Relaxed structures from a DFT study of Co(CH3N(CH2)CH2CH2N(CH3)CH3) adsorbed on Co/Si-terminated CoSi(100)

They can include metastable forms and reference structures, such as a clean host or a free molecule. Learned potentials proposed many of the starting structures, and made any amorphous part.

A slab (C6Co49H15N2Si48), relaxed in rev-vdW-DF2 with the first 48 atoms held:
120
Lattice="12.4992 0 0 -3.1248 9.3744 0 0 0 25" pbc="T T F"
Co 0 2.219 6
Co 6.25 2.219 6
Co 3.125 5.344 6
Co 9.374 5.344 6
Co 0 8.469 6
Co 6.25 8.469 6
Si 0.983 0 6.055
Si 7.232 0 6.055
Si 4.107 3.125 6.055
Si 10.357 3.125 6.055
Si 0.983 6.25 6.055
Si 7.232 6.25 6.055
Si 4.687 0.58 6.874
Si 10.937 0.58 6.874
Co 2.468 1.562 6.929
Co 8.718 1.562 6.929
Si 1.562 3.704 6.874
Si 7.812 3.704 6.874
Co -0.657 4.687 6.929
Co 5.593 4.687 6.929
Si -1.562 6.829 6.874
Si 4.687 6.829 6.874
Co 2.468 7.812 6.929
Co 8.718 7.812 6.929
Co 4.687 2.468 8.21
Co 10.937 2.468 8.21
Co 1.562 5.593 8.21
Co 7.812 5.593 8.21
Co -1.562 8.718 8.21
Co 4.687 8.718 8.21
Si 0.58 1.562 8.264
Si 6.829 1.562 8.264
Si 3.704 4.687 8.264
Si 9.954 4.687 8.264
Si 0.58 7.812 8.264
Si 6.829 7.812 8.264
Co 5.344 0 9.139
Co 11.594 0 9.139
Si 3.125 0.983 9.084
Si 9.374 0.983 9.084
Co 2.219 3.125 9.139
Co 8.469 3.125 9.139
Si 0 4.107 9.084
Si 6.25 4.107 9.084
Co -0.906 6.25 9.139
Co 5.344 6.25 9.139
Si 3.125 7.232 9.084
Si 9.374 7.232 9.084
Co 0.014 2.219 10.424
Co 6.264 2.226 10.42
Co 3.144 5.343 10.425
Co 9.39 5.341 10.422
Co 0.008 8.471 10.428
Co 6.256 8.461 10.428
Si 0.98 0.005 10.498
Si 4.112 3.119 10.484
Si 10.362 3.123 10.494
Si 0.988 6.252 10.497
Si 7.233 6.255 10.485
Si 4.106 9.368 10.489
Si 4.682 0.575 11.3
Si 10.942 0.564 11.303
Co 8.735 1.526 11.305
Co 2.476 1.552 11.32
Si 1.576 3.699 11.3
Si 7.835 3.686 11.294
Co -0.637 4.668 11.306
Co 5.606 4.675 11.329
Si -1.565 6.826 11.3
Si 4.691 6.807 11.347
Co 2.479 7.792 11.321
Co 8.73 7.786 11.307
Co 4.741 2.483 12.599
Co 10.984 2.477 12.609
Co 1.608 5.594 12.619
Co 7.862 5.6 12.585
Co -1.523 8.745 12.616
Co 4.707 8.722 12.602
Si 6.871 1.538 12.849
Si 3.768 4.636 12.798
Si 0.599 7.819 12.823
Si 6.842 7.769 12.845
Si 0.621 1.55 12.874
Si 9.989 4.673 12.85
Co 5.305 0.004 13.418
Co 2.209 3.119 13.442
Co 8.488 3.056 13.393
Si 0.075 4.071 13.437
Co -0.918 6.208 13.402
Co 8.45 9.317 13.407
Si 9.466 0.917 13.472
Si 3.197 0.985 13.502
Si 6.393 4.027 13.452
Si 9.459 7.201 13.478
Si 3.132 7.305 13.54
Co 5.422 6.107 13.557
Co 3.261 5.518 14.795
H 0.26 6.387 15.421
C 5.699 6.542 15.457
H 5.55 7.621 15.612
H 6.697 6.247 15.822
H 0.445 4.066 15.985
H 5.774 4.052 15.954
N 4.636 5.808 16.178
H 1.353 7.575 16.167
C 0.864 6.604 16.319
N 1.879 5.54 16.493
C 5.143 4.526 16.717
H 1.891 3.437 16.803
C 1.174 4.268 16.778
H 3.718 7.587 16.784
H 4.325 3.833 16.951
H 0.196 6.648 17.202
C 3.971 6.613 17.229
H 5.747 4.713 17.625
H 0.64 4.332 17.746
C 2.727 5.879 17.676
H 4.66 6.786 18.079
H 3.003 4.944 18.182
H 2.149 6.478 18.401

A slab (C6Co49H15N2Si48), relaxed in rev-vdW-DF2 with the first 48 atoms held:
120
Lattice="12.4992 0 0 -3.1248 9.3744 0 0 0 25" pbc="T T F"
Co 0 2.219 6
Co 6.25 2.219 6
Co 3.125 5.344 6
Co 9.374 5.344 6
Co 0 8.469 6
Co 6.25 8.469 6
Si 0.983 0 6.055
Si 7.232 0 6.055
Si 4.107 3.125 6.055
Si 10.357 3.125 6.055
Si 0.983 6.25 6.055
Si 7.232 6.25 6.055
Si 4.687 0.58 6.874
Si 10.937 0.58 6.874
Co 2.468 1.562 6.929
Co 8.718 1.562 6.929
Si 1.562 3.704 6.874
Si 7.812 3.704 6.874
Co -0.657 4.687 6.929
Co 5.593 4.687 6.929
Si -1.562 6.829 6.874
Si 4.687 6.829 6.874
Co 2.468 7.812 6.929
Co 8.718 7.812 6.929
Co 4.687 2.468 8.21
Co 10.937 2.468 8.21
Co 1.562 5.593 8.21
Co 7.812 5.593 8.21
Co -1.562 8.718 8.21
Co 4.687 8.718 8.21
Si 0.58 1.562 8.264
Si 6.829 1.562 8.264
Si 3.704 4.687 8.264
Si 9.954 4.687 8.264
Si 0.58 7.812 8.264
Si 6.829 7.812 8.264
Co 5.344 0 9.139
Co 11.594 0 9.139
Si 3.125 0.983 9.084
Si 9.374 0.983 9.084
Co 2.219 3.125 9.139
Co 8.469 3.125 9.139
Si 0 4.107 9.084
Si 6.25 4.107 9.084
Co -0.906 6.25 9.139
Co 5.344 6.25 9.139
Si 3.125 7.232 9.084
Si 9.374 7.232 9.084
Co 0.011 2.215 10.427
Co 6.261 2.214 10.434
Co 9.39 5.336 10.42
Co 3.138 5.35 10.432
Co 0.007 8.464 10.424
Co 6.272 8.468 10.414
Si 0.981 0.001 10.496
Si 7.235 0.003 10.487
Si 4.103 3.127 10.484
Si 10.359 3.114 10.504
Si 0.985 6.249 10.498
Si 7.241 6.248 10.483
Si 4.692 0.567 11.323
Si 10.94 0.567 11.309
Co 2.479 1.541 11.313
Co 8.743 1.54 11.316
Si 1.566 3.699 11.308
Si 7.834 3.694 11.3
Co -0.641 4.656 11.316
Co 5.605 4.671 11.287
Si -1.559 6.813 11.302
Si 4.701 6.827 11.284
Co 8.748 7.781 11.307
Co 2.476 7.796 11.355
Co 4.703 2.512 12.601
Co 10.973 2.466 12.632
Co 1.608 5.616 12.622
Co 7.865 5.603 12.597
Co -1.514 8.743 12.618
Co 4.736 8.73 12.576
Si 6.806 1.575 12.769
Si 0.59 7.8 12.784
Si 6.872 7.801 12.801
Si 0.604 1.552 12.854
Si 9.978 4.64 12.854
Si 3.731 4.689 12.868
Co 2.207 3.083 13.419
Si 6.312 4.097 13.423
Co -0.917 6.196 13.408
Co 5.369 6.205 13.379
Co 8.48 9.308 13.408
Si 3.202 0.965 13.476
Co 8.396 3.071 13.459
Si 0.088 4.07 13.475
Si 3.256 7.163 13.51
Si 9.477 7.183 13.471
Co 2.204 9.342 13.487
Si 9.493 0.9 13.556
Co 7.619 0.858 14.72
H 5.428 7.235 15.2
C 2.793 7.946 15.25
H 1.976 8.755 15.213
H 8.777 3.625 15.804
H 6.476 3.638 15.931
H 2.322 7.173 15.895
N 3.96 8.595 15.909
C 5.035 7.613 16.167
H 5.524 2.184 16.267
N 7.645 1.961 16.459
H 9.738 2.296 16.508
C 6.4 2.762 16.587
C 8.808 2.869 16.607
H 5.872 8.09 16.693
H 4.647 6.764 16.76
H 5.678 0.241 17.1
C 3.57 9.209 17.208
C 7.676 0.94 17.539
H 8.701 0.545 17.596
H 6.273 3.1 17.634
H 8.778 3.381 17.589
H 3.539 8.447 18.009
H 7.439 1.404 18.517

A slab (C6Co49H15N2Si48), relaxed in rev-vdW-DF2 with the first 48 atoms held:
120
Lattice="12.4992 0 0 -3.1248 9.3744 0 0 0 25" pbc="T T F"
Co 0 2.219 6
Co 6.25 2.219 6
Co 3.125 5.344 6
Co 9.374 5.344 6
Co 0 8.469 6
Co 6.25 8.469 6
Si 0.983 0 6.055
Si 7.232 0 6.055
Si 4.107 3.125 6.055
Si 10.357 3.125 6.055
Si 0.983 6.25 6.055
Si 7.232 6.25 6.055
Si 4.687 0.58 6.874
Si 10.937 0.58 6.874
Co 2.468 1.562 6.929
Co 8.718 1.562 6.929
Si 1.562 3.704 6.874
Si 7.812 3.704 6.874
Co -0.657 4.687 6.929
Co 5.593 4.687 6.929
Si -1.562 6.829 6.874
Si 4.687 6.829 6.874
Co 2.468 7.812 6.929
Co 8.718 7.812 6.929
Co 4.687 2.468 8.21
Co 10.937 2.468 8.21
Co 1.562 5.593 8.21
Co 7.812 5.593 8.21
Co -1.562 8.718 8.21
Co 4.687 8.718 8.21
Si 0.58 1.562 8.264
Si 6.829 1.562 8.264
Si 3.704 4.687 8.264
Si 9.954 4.687 8.264
Si 0.58 7.812 8.264
Si 6.829 7.812 8.264
Co 5.344 0 9.139
Co 11.594 0 9.139
Si 3.125 0.983 9.084
Si 9.374 0.983 9.084
Co 2.219 3.125 9.139
Co 8.469 3.125 9.139
Si 0 4.107 9.084
Si 6.25 4.107 9.084
Co -0.906 6.25 9.139
Co 5.344 6.25 9.139
Si 3.125 7.232 9.084
Si 9.374 7.232 9.084
Co 0.007 2.215 10.424
Co 6.272 2.218 10.414
Co 3.136 5.338 10.434
Co 9.386 5.34 10.427
Co 0.013 8.475 10.432
Co 6.266 8.46 10.42
Si 4.111 3.127 10.487
Si 10.356 3.126 10.496
Si 7.234 6.239 10.504
Si 0.979 6.252 10.484
Si -2.14 9.373 10.498
Si 4.116 9.373 10.483
Si 4.702 0.577 11.284
Si 10.941 0.563 11.302
Co 8.748 1.531 11.307
Si 1.567 3.692 11.323
Si 7.815 3.692 11.309
Co -0.645 4.665 11.313
Co 5.618 4.665 11.316
Si -1.559 6.824 11.308
Si 4.71 6.819 11.3
Co 2.48 7.796 11.287
Co 8.733 7.781 11.316
Co 2.476 1.547 11.355
Co 4.737 2.481 12.576
Co 10.986 2.493 12.618
Co 1.578 5.636 12.601
Co 7.849 5.591 12.632
Co -1.516 8.741 12.622
Co 4.74 8.728 12.597
Si 0.59 1.55 12.784
Si 6.872 1.551 12.801
Si 3.681 4.7 12.769
Si 9.979 4.677 12.854
Si 0.606 7.814 12.868
Si 6.853 7.765 12.854
Co 8.48 3.058 13.408
Co -0.918 6.208 13.419
Si 3.187 7.221 13.423
Co 2.245 9.329 13.38
Co 8.457 9.321 13.408
Si 3.257 0.913 13.51
Si 9.477 0.933 13.471
Co 2.204 3.092 13.487
Si 0.077 4.09 13.476
Co 5.271 6.195 13.459
Si 9.463 7.195 13.475
Si 6.369 4.025 13.556
Co 4.495 3.982 14.72
H 5.43 0.984 15.199
H 1.977 2.503 15.215
C 2.795 1.695 15.251
H 5.646 6.754 15.804
H 2.325 0.921 15.895
N 3.962 2.344 15.909
H 3.345 6.76 15.931
C 5.038 1.363 16.166
H 2.397 5.303 16.267
N 4.519 5.086 16.459
H 6.611 5.427 16.506
C 3.272 5.883 16.587
C 5.679 5.996 16.606
H 5.876 1.84 16.69
H 4.651 0.514 16.76
H 2.556 3.363 17.102
C 3.573 2.958 17.209
C 4.553 4.064 17.538
H 5.579 3.671 17.593
H 3.144 6.221 17.634
H 5.649 6.507 17.589
H 3.545 2.196 18.009
H 4.317 4.527 18.516

A slab (C6Co49H15N2Si48), relaxed in rev-vdW-DF2 with the first 48 atoms held:
120
Lattice="12.4992 0 0 -3.1248 9.3744 0 0 0 25" pbc="T T F"
Co 0 2.219 6
Co 6.25 2.219 6
Co 3.125 5.344 6
Co 9.374 5.344 6
Co 0 8.469 6
Co 6.25 8.469 6
Si 0.983 0 6.055
Si 7.232 0 6.055
Si 4.107 3.125 6.055
Si 10.357 3.125 6.055
Si 0.983 6.25 6.055
Si 7.232 6.25 6.055
Si 4.687 0.58 6.874
Si 10.937 0.58 6.874
Co 2.468 1.562 6.929
Co 8.718 1.562 6.929
Si 1.562 3.704 6.874
Si 7.812 3.704 6.874
Co -0.657 4.687 6.929
Co 5.593 4.687 6.929
Si -1.562 6.829 6.874
Si 4.687 6.829 6.874
Co 2.468 7.812 6.929
Co 8.718 7.812 6.929
Co 4.687 2.468 8.21
Co 10.937 2.468 8.21
Co 1.562 5.593 8.21
Co 7.812 5.593 8.21
Co -1.562 8.718 8.21
Co 4.687 8.718 8.21
Si 0.58 1.562 8.264
Si 6.829 1.562 8.264
Si 3.704 4.687 8.264
Si 9.954 4.687 8.264
Si 0.58 7.812 8.264
Si 6.829 7.812 8.264
Co 5.344 0 9.139
Co 11.594 0 9.139
Si 3.125 0.983 9.084
Si 9.374 0.983 9.084
Co 2.219 3.125 9.139
Co 8.469 3.125 9.139
Si 0 4.107 9.084
Si 6.25 4.107 9.084
Co -0.906 6.25 9.139
Co 5.344 6.25 9.139
Si 3.125 7.232 9.084
Si 9.374 7.232 9.084
Co 0.004 2.215 10.432
Co 6.255 2.22 10.423
Co 3.132 5.347 10.424
Co 9.4 5.341 10.416
Co 0.012 8.464 10.426
Co 6.277 8.471 10.424
Si 0.983 0.002 10.493
Si 4.101 3.132 10.492
Si 10.357 3.118 10.501
Si 7.24 6.241 10.474
Si 0.986 6.252 10.508
Si 4.109 9.372 10.493
Si 4.68 0.59 11.282
Si 10.933 0.563 11.344
Co 2.469 1.544 11.308
Co 8.737 1.535 11.324
Si 1.564 3.701 11.308
Si 7.821 3.695 11.293
Co -0.637 4.661 11.314
Co 5.609 4.663 11.305
Si -1.545 6.823 11.301
Si 4.689 6.805 11.292
Co 2.479 7.787 11.343
Co 8.744 7.789 11.296
Co 4.724 2.527 12.608
Co 10.963 2.477 12.63
Co 1.621 5.617 12.632
Co 7.882 5.606 12.58
Co -1.516 8.746 12.619
Co 4.702 8.668 12.583
Si 6.857 1.58 12.79
Si 6.894 7.761 12.759
Si 0.581 1.532 12.853
Si 3.738 4.713 12.862
Si 10 4.667 12.857
Si 0.619 7.804 12.861
Co 5.331 0.012 13.343
Co 2.202 3.079 13.411
Co 8.442 3.113 13.41
Co -0.899 6.203 13.408
Co 5.401 6.213 13.383
Si 9.493 7.182 13.445
Si 3.221 0.967 13.455
Si 0.093 4.07 13.474
Si 6.344 4.095 13.482
Co 8.427 9.296 13.487
Si 9.389 1.024 13.576
Si 3.225 7.219 13.62
Co 6.117 8.513 14.719
H 6.329 0.414 15.174
C 3.363 7.203 15.57
H 9.014 9.253 15.744
H 3.736 6.204 15.847
H 8.604 6.96 15.866
N 4.376 8.224 15.995
C 6.809 0.147 16.139
H 2.406 7.371 16.104
H 7.033 6.294 16.329
H 7.514 0.955 16.369
H 11.004 1.056 16.473
N 7.197 8.424 16.456
C 11.415 0.043 16.564
C 7.776 7.061 16.58
H 6.025 0.08 16.917
H 5.201 6.774 17.273
C 4.966 7.847 17.305
H 8.821 9.308 17.53
H 9.124 0.354 17.583
H 8.156 6.901 17.607
C 6.223 8.652 17.555
H 4.235 8 18.123
H 6.674 8.378 18.53

A slab (C6Co49H15N2Si48), relaxed in rev-vdW-DF2 with the first 48 atoms held:
120
Lattice="12.4992 0 0 -3.1248 9.3744 0 0 0 25" pbc="T T F"
Co 0 2.219 6
Co 6.25 2.219 6
Co 3.125 5.344 6
Co 9.374 5.344 6
Co 0 8.469 6
Co 6.25 8.469 6
Si 0.983 0 6.055
Si 7.232 0 6.055
Si 4.107 3.125 6.055
Si 10.357 3.125 6.055
Si 0.983 6.25 6.055
Si 7.232 6.25 6.055
Si 4.687 0.58 6.874
Si 10.937 0.58 6.874
Co 2.468 1.562 6.929
Co 8.718 1.562 6.929
Si 1.562 3.704 6.874
Si 7.812 3.704 6.874
Co -0.657 4.687 6.929
Co 5.593 4.687 6.929
Si -1.562 6.829 6.874
Si 4.687 6.829 6.874
Co 2.468 7.812 6.929
Co 8.718 7.812 6.929
Co 4.687 2.468 8.21
Co 10.937 2.468 8.21
Co 1.562 5.593 8.21
Co 7.812 5.593 8.21
Co -1.562 8.718 8.21
Co 4.687 8.718 8.21
Si 0.58 1.562 8.264
Si 6.829 1.562 8.264
Si 3.704 4.687 8.264
Si 9.954 4.687 8.264
Si 0.58 7.812 8.264
Si 6.829 7.812 8.264
Co 5.344 0 9.139
Co 11.594 0 9.139
Si 3.125 0.983 9.084
Si 9.374 0.983 9.084
Co 2.219 3.125 9.139
Co 8.469 3.125 9.139
Si 0 4.107 9.084
Si 6.25 4.107 9.084
Co -0.906 6.25 9.139
Co 5.344 6.25 9.139
Si 3.125 7.232 9.084
Si 9.374 7.232 9.084
Co 0.007 2.215 10.417
Co 6.269 2.212 10.417
Co 3.152 5.342 10.427
Co 9.387 5.34 10.427
Co 0.009 8.477 10.426
Co 6.253 8.464 10.428
Si 0.982 0.003 10.495
Si 4.116 3.116 10.469
Si 10.358 3.125 10.502
Si 0.989 6.256 10.486
Si 7.233 6.253 10.49
Si 4.108 9.37 10.497
Si 4.693 0.573 11.298
Si 10.934 0.572 11.302
Co 8.739 1.536 11.312
Co 2.471 1.565 11.338
Si 1.561 3.685 11.309
Si 7.826 3.697 11.295
Co -0.649 4.667 11.314
Co 5.616 4.661 11.29
Si -1.564 6.835 11.29
Si 4.681 6.814 11.339
Co 2.484 7.793 11.322
Co 8.726 7.792 11.307
Co 4.732 2.486 12.589
Co 11 2.497 12.628
Co 1.594 5.558 12.572
Co 7.855 5.618 12.612
Co 4.715 8.736 12.621
Co -1.519 8.753 12.62
Si 0.602 1.535 12.799
Si 3.752 4.615 12.755
Si 0.616 7.811 12.823
Si 6.833 7.783 12.84
Si 6.862 1.549 12.851
Si 9.982 4.683 12.869
Co 8.469 3.077 13.399
Si 6.358 4.058 13.431
Co -0.916 6.229 13.373
Co 8.447 9.323 13.409
Co 2.191 9.369 13.416
Si 9.467 0.944 13.472
Si 3.217 0.951 13.496
Co 2.22 3.057 13.531
Si 0.054 4.104 13.52
Co 5.317 6.17 13.461
Si 9.465 7.208 13.461
Si 3.154 7.292 13.572
Co 3.126 5.431 14.715
H 1.761 2.867 15.198
C 0.907 3.67 15.234
H 0.129 6.305 15.2
H 5.877 6.598 15.794
H 0.175 3.138 15.88
N 1.508 4.851 15.909
H 5.928 4.293 15.951
C 0.487 5.892 16.165
H 4.489 3.324 16.304
N 4.234 5.444 16.467
H 4.539 7.542 16.504
C 5.054 4.214 16.609
C 5.125 6.62 16.603
H -0.368 5.466 16.723
H 0.927 6.724 16.729
H 2.545 3.462 17.11
C 2.121 4.472 17.212
C 3.209 5.471 17.542
H 2.798 6.49 17.586
H 5.647 6.602 17.58
H 5.399 4.106 17.656
H 1.355 4.432 18.009
H 3.671 5.25 18.525
